Relaxed surfaces of KBaMg3As3 (P4/nmm)

Miller indices refer to the conventional cell with roughly a = 4.4 Å, c = 21.1 Å. A slab's termination, or an adsorbate's site, needn't be the most stable one. Unless it was free, the lattice is the bulk crystal's, which may come from another functional.

A (001) slab (6 As, 2 Ba, 2 K and 6 Mg atoms), relaxed in r2SCAN+rVV10:
16
Lattice="4.3798 0 0 0 4.3798 0 0 0 35.0944" pbc="T T F"
K 1.095 1.095 7.919
As 3.285 3.285 9.218
Mg 3.285 1.095 10.749
Mg 1.095 3.285 10.749
As 1.095 1.095 12.287
Ba 3.285 3.285 14.161
As 1.095 1.095 16.022
Mg 3.285 1.095 17.547
Mg 1.095 3.285 17.547
As 3.285 3.285 19.072
Ba 1.095 1.095 20.933
As 3.285 3.285 22.808
Mg 3.285 1.095 24.346
Mg 1.095 3.285 24.346
As 1.095 1.095 25.877
K 3.285 3.285 27.175

A (103) slab (18 As, 6 Ba, 6 K and 18 Mg atoms), relaxed in r2SCAN+rVV10 with the first 18 atoms held:
48
Lattice="4.3798 0 0 0 25.1936 0 0 0 26.7401" pbc="T T F"
As 1.095 16.792 11.366
As 3.285 13.037 11.637
K 1.095 0.807 11.862
Mg 1.095 22.44 12.252
Mg 1.095 14.343 12.436
Ba 1.095 10.307 12.535
Mg 1.095 6.247 12.62
As 3.285 23.748 13.051
As 1.095 19.983 13.317
As 3.285 7.561 13.424
As 1.095 3.797 13.689
Mg 3.285 21.298 14.12
Ba 3.285 17.238 14.205
Mg 3.285 13.201 14.304
Mg 3.285 5.104 14.488
K 3.285 1.544 14.878
As 1.095 14.508 15.103
As 3.285 10.752 15.374
K 1.095 3.085 8.039
As 3.285 14.996 7.995
Mg 1.095 16.137 8.602
Mg 1.095 24.603 8.594
Mg 1.095 8.536 8.962
Ba 1.095 12.535 9.015
As 3.285 0.74 9.084
As 3.285 9.829 9.51
As 1.095 22.129 9.623
As 1.095 6.082 9.922
Mg 3.285 23.468 10.332
Mg 3.285 15.483 10.565
Mg 3.285 7.359 10.652
Ba 3.285 19.62 10.716
K 3.285 3.84 11.102
K 1.095 23.704 15.638
Ba 1.095 7.924 16.024
Mg 1.095 20.186 16.088
Mg 1.095 12.062 16.176
Mg 1.095 4.077 16.408
As 3.285 21.463 16.818
As 3.285 5.416 17.117
As 1.095 17.716 17.23
As 1.095 1.611 17.656
Ba 3.285 15.01 17.725
Mg 3.285 19.009 17.778
Mg 3.285 2.942 18.146
Mg 3.285 11.408 18.138
As 1.095 12.549 18.745
K 3.285 24.459 18.701

A (102) slab (18 As, 6 Ba, 6 K and 18 Mg atoms), relaxed in r2SCAN+rVV10 with the first 22 atoms held:
48
Lattice="4.3798 0 0 0 23.2121 0 0 0 28.9103" pbc="T T F"
Mg 1.095 3.416 11.956
As 1.095 20.912 11.991
As 1.095 10.112 12.32
As 3.285 4.835 12.534
Mg 3.285 11.532 12.898
As 3.285 17.248 12.863
As 1.095 1.163 13.402
Mg 1.095 18.667 13.441
K 3.285 8.08 13.857
Mg 3.285 2.59 13.984
Ba 1.095 14.699 14.189
Ba 3.285 21.808 14.721
Mg 1.095 10.705 14.926
K 1.095 5.215 15.054
As 3.285 12.132 15.508
Mg 3.285 17.84 15.469
Mg 1.095 1.763 16.012
As 1.095 19.259 16.047
As 1.095 8.46 16.376
As 3.285 3.183 16.59
As 3.285 15.596 16.919
Mg 3.285 9.879 16.954
Mg 1.095 5.089 8.004
As 3.285 6.321 8.464
As 3.285 18.612 8.957
As 1.095 2.622 9.441
Mg 1.095 19.852 9.367
K 3.285 9.49 9.523
Mg 3.285 4.091 9.86
Ba 1.095 16.399 10.339
Ba 3.285 0.455 10.809
K 1.095 6.785 10.975
Mg 1.095 12.426 11.023
As 3.285 13.732 11.237
Mg 3.285 19.51 11.416
Mg 1.095 16.998 17.495
As 1.095 22.775 17.673
Mg 3.285 0.869 17.887
K 3.285 6.51 17.936
Ba 1.095 12.84 18.101
Ba 3.285 20.108 18.571
Mg 1.095 9.204 19.05
K 1.095 3.805 19.387
As 3.285 10.673 19.469
Mg 3.285 16.655 19.543
As 1.095 17.895 19.953
As 1.095 6.974 20.446
Mg 3.285 8.207 20.907

A (101) slab (18 As, 6 Ba, 6 K and 18 Mg atoms), relaxed in r2SCAN+rVV10 with the first 20 atoms held:
48
Lattice="4.3798 0 0 0 21.9375 0 0 0 28.7159" pbc="T T F"
Mg 1.095 13.732 11.925
As 1.095 4.072 12.192
As 3.285 15.242 12.233
Mg 3.285 5.582 12.499
As 3.285 18.906 12.979
K 1.095 8.36 13.065
Mg 1.095 20.407 13.285
As 1.095 11.793 13.765
Ba 3.285 1.794 13.962
Mg 3.285 13.295 14.071
Mg 1.095 5.145 14.645
Ba 1.095 16.646 14.754
As 3.285 6.647 14.951
Mg 3.285 19.97 15.431
K 3.285 10.08 15.651
As 1.095 21.471 15.737
Mg 1.095 12.858 16.217
As 1.095 3.198 16.483
As 3.285 14.368 16.524
Mg 3.285 4.708 16.791
As 1.095 4.526 8.076
Mg 3.285 5.816 8.193
K 1.095 9.386 8.566
As 3.285 19.32 8.857
Mg 1.095 20.624 8.94
As 1.095 12.656 9.5
Mg 3.285 13.872 9.759
Ba 3.285 2.664 9.899
Mg 1.095 5.982 10.268
As 3.285 7.498 10.421
Ba 1.095 17.513 10.69
Mg 3.285 20.75 11.053
As 1.095 0.309 11.241
K 3.285 10.893 11.357
K 1.095 7.547 17.359
As 3.285 18.131 17.475
Mg 1.095 19.627 17.663
Ba 3.285 0.927 18.026
As 1.095 10.942 18.295
Mg 3.285 12.458 18.448
Ba 1.095 15.776 18.816
Mg 1.095 4.568 18.957
As 3.285 5.784 19.216
Mg 3.285 19.753 19.776
As 1.095 21.057 19.859
K 3.285 9.054 20.15
Mg 1.095 12.624 20.523
As 3.285 13.914 20.64

A (203) slab (30 As, 10 Ba, 10 K and 30 Mg atoms), relaxed in r2SCAN+rVV10 with the first 34 atoms held:
80
Lattice="4.3798 0 0 0 44.9548 0 0 0 27.3785" pbc="T T F"
Ba 3.285 24.121 11.539
Ba 1.095 16.993 11.651
K 3.285 10.371 11.917
As 1.095 3.441 12.089
As 3.285 41.25 12.194
As 1.095 34.094 12.297
Mg 3.285 4.915 12.539
Mg 1.095 27.392 12.539
Mg 3.285 20.237 12.642
Mg 1.095 42.715 12.642
Mg 1.095 13.082 12.745
Mg 3.285 35.56 12.745
As 3.285 28.858 12.987
As 1.095 21.702 13.09
As 3.285 14.556 13.196
K 1.095 7.626 13.368
Ba 3.285 1.004 13.634
Ba 1.095 38.83 13.745
K 3.285 32.208 14.011
As 1.095 25.278 14.183
As 3.285 18.132 14.289
As 1.095 10.976 14.392
Mg 1.095 4.275 14.633
Mg 3.285 26.752 14.633
Mg 1.095 19.597 14.736
Mg 3.285 42.074 14.736
Mg 3.285 12.442 14.84
Mg 1.095 34.919 14.84
As 3.285 5.74 15.081
As 1.095 43.539 15.184
As 3.285 36.393 15.29
K 1.095 29.463 15.462
Ba 3.285 22.841 15.728
Ba 1.095 15.713 15.839
As 1.095 4.265 8.036
As 3.285 42.107 8.13
Mg 3.285 5.554 8.276
Mg 1.095 28.599 8.434
Mg 1.095 43.394 8.356
As 3.285 29.892 8.744
K 1.095 9.209 9.009
K 3.285 33.058 9.443
Ba 3.285 2.287 9.665
Ba 1.095 40.099 9.746
As 1.095 26.339 10.102
As 1.095 12.295 10.182
Mg 1.095 5.533 10.348
As 3.285 19.151 10.251
Mg 3.285 27.825 10.409
Mg 3.285 43.285 10.466
Mg 3.285 13.462 10.628
Mg 1.095 20.425 10.598
As 3.285 6.989 10.662
Mg 1.095 36.263 10.799
As 1.095 44.748 10.823
As 3.285 37.598 10.901
K 1.095 30.565 11.214
K 3.285 9.269 16.164
As 1.095 2.236 16.478
Mg 3.285 3.571 16.58
As 3.285 40.041 16.555
As 1.095 32.846 16.717
Mg 3.285 19.409 16.78
Mg 1.095 26.372 16.75
Mg 1.095 41.504 16.913
Mg 1.095 12.009 16.97
Mg 3.285 34.301 17.03
As 1.095 20.683 17.127
As 3.285 27.539 17.196
As 3.285 13.495 17.276
Ba 3.285 44.69 17.632
Ba 1.095 37.547 17.714
K 1.095 6.776 17.935
K 3.285 30.626 18.369
As 1.095 9.942 18.634
Mg 3.285 11.235 18.944
Mg 3.285 41.395 19.022
Mg 1.095 34.28 19.103
As 1.095 42.682 19.249
As 3.285 35.57 19.343

A (112) slab (36 As, 12 Ba, 12 K and 36 Mg atoms), relaxed in r2SCAN+rVV10:
96
Lattice="6.194 0 0 0 22.3704 0 0 0 33.6555" pbc="T T F"
K 6.188 8.769 8.063
As 0.007 16.262 8.057
Mg 1.664 21.6 8.388
Ba 3.095 17.733 8.631
As 3.088 7.671 8.66
Mg 1.401 14.356 8.948
Mg 4.807 14.358 8.949
As 0.123 19.749 9.004
K 3.102 10.889 9.416
As 0.008 12.242 9.768
Mg 1.676 5.966 9.894
Mg 4.497 5.966 9.894
As 3.052 0.358 10.121
Ba 6.151 1.904 10.747
As 3.105 15.119 10.774
Mg 4.663 20.755 10.787
As 3.084 3.915 10.879
Mg 1.567 20.676 11.059
Ba 0.035 17.057 11.44
As 6.183 6.727 11.726
Mg 1.543 13.213 11.795
Mg 4.67 13.215 11.796
As 3.146 18.738 11.993
K 3.09 8.086 12.122
K 0.006 10.06 12.339
Mg 1.556 4.862 12.825
Mg 4.61 4.864 12.827
As 3.108 11.353 12.87
As 6.17 21.702 12.934
Ba 3.055 1.097 13.48
As 0.012 14.283 13.728
As 6.179 2.974 13.936
Mg 1.557 19.779 13.922
Mg 4.65 19.794 13.881
Ba 3.123 16.087 14.369
As 3.084 5.9 14.771
Mg 1.556 12.375 14.793
Mg 4.663 12.374 14.793
As 0.01 17.869 14.936
K 6.185 7.138 15.076
K 3.106 9.244 15.555
As 3.094 20.852 15.811
Mg 1.537 4.006 15.856
Mg 4.629 4.006 15.856
As 0.013 10.48 15.875
Ba 6.167 0.267 16.366
As 3.111 13.412 16.728
Mg 1.544 18.939 16.838
Mg 4.65 18.942 16.817
As 3.083 2.098 16.927
Ba 0.027 15.243 17.289
As 6.181 5.031 17.78
Mg 1.565 11.505 17.8
Mg 4.657 11.505 17.799
As 3.1 17.029 17.845
K 3.088 6.266 18.1
K 0.009 8.372 18.579
As 6.184 20.011 18.72
Mg 1.531 3.136 18.863
Mg 4.638 3.135 18.862
As 3.11 9.611 18.884
Ba 3.071 21.794 19.286
As 0.015 12.536 19.719
Mg 4.637 18.102 19.733
Mg 1.544 18.087 19.775
As 6.182 1.227 19.928
Ba 3.139 14.414 20.175
As 0.024 16.179 20.721
As 3.086 4.157 20.785
Mg 1.584 10.646 20.829
Mg 4.638 10.649 20.831
K 6.188 5.45 21.317
K 3.104 7.425 21.534
As 3.048 19.142 21.662
Mg 1.524 2.295 21.86
Mg 4.651 2.298 21.86
As 0.011 8.783 21.929
Ba 6.159 20.824 22.216
Mg 4.627 17.205 22.597
As 3.11 11.596 22.777
As 3.089 0.391 22.881
Ba 0.043 13.606 22.909
Mg 1.531 17.126 22.868
As 3.142 15.153 23.535
Mg 1.697 9.544 23.762
Mg 4.518 9.544 23.762
As 6.187 3.269 23.888
K 3.092 4.622 24.24
Mg 1.387 1.152 24.706
Mg 4.793 1.154 24.708
As 6.071 18.132 24.652
As 3.106 7.84 24.995
Ba 3.099 20.147 25.024
Mg 4.53 16.281 25.268
K 0.006 6.742 25.592
As 6.187 21.619 25.598
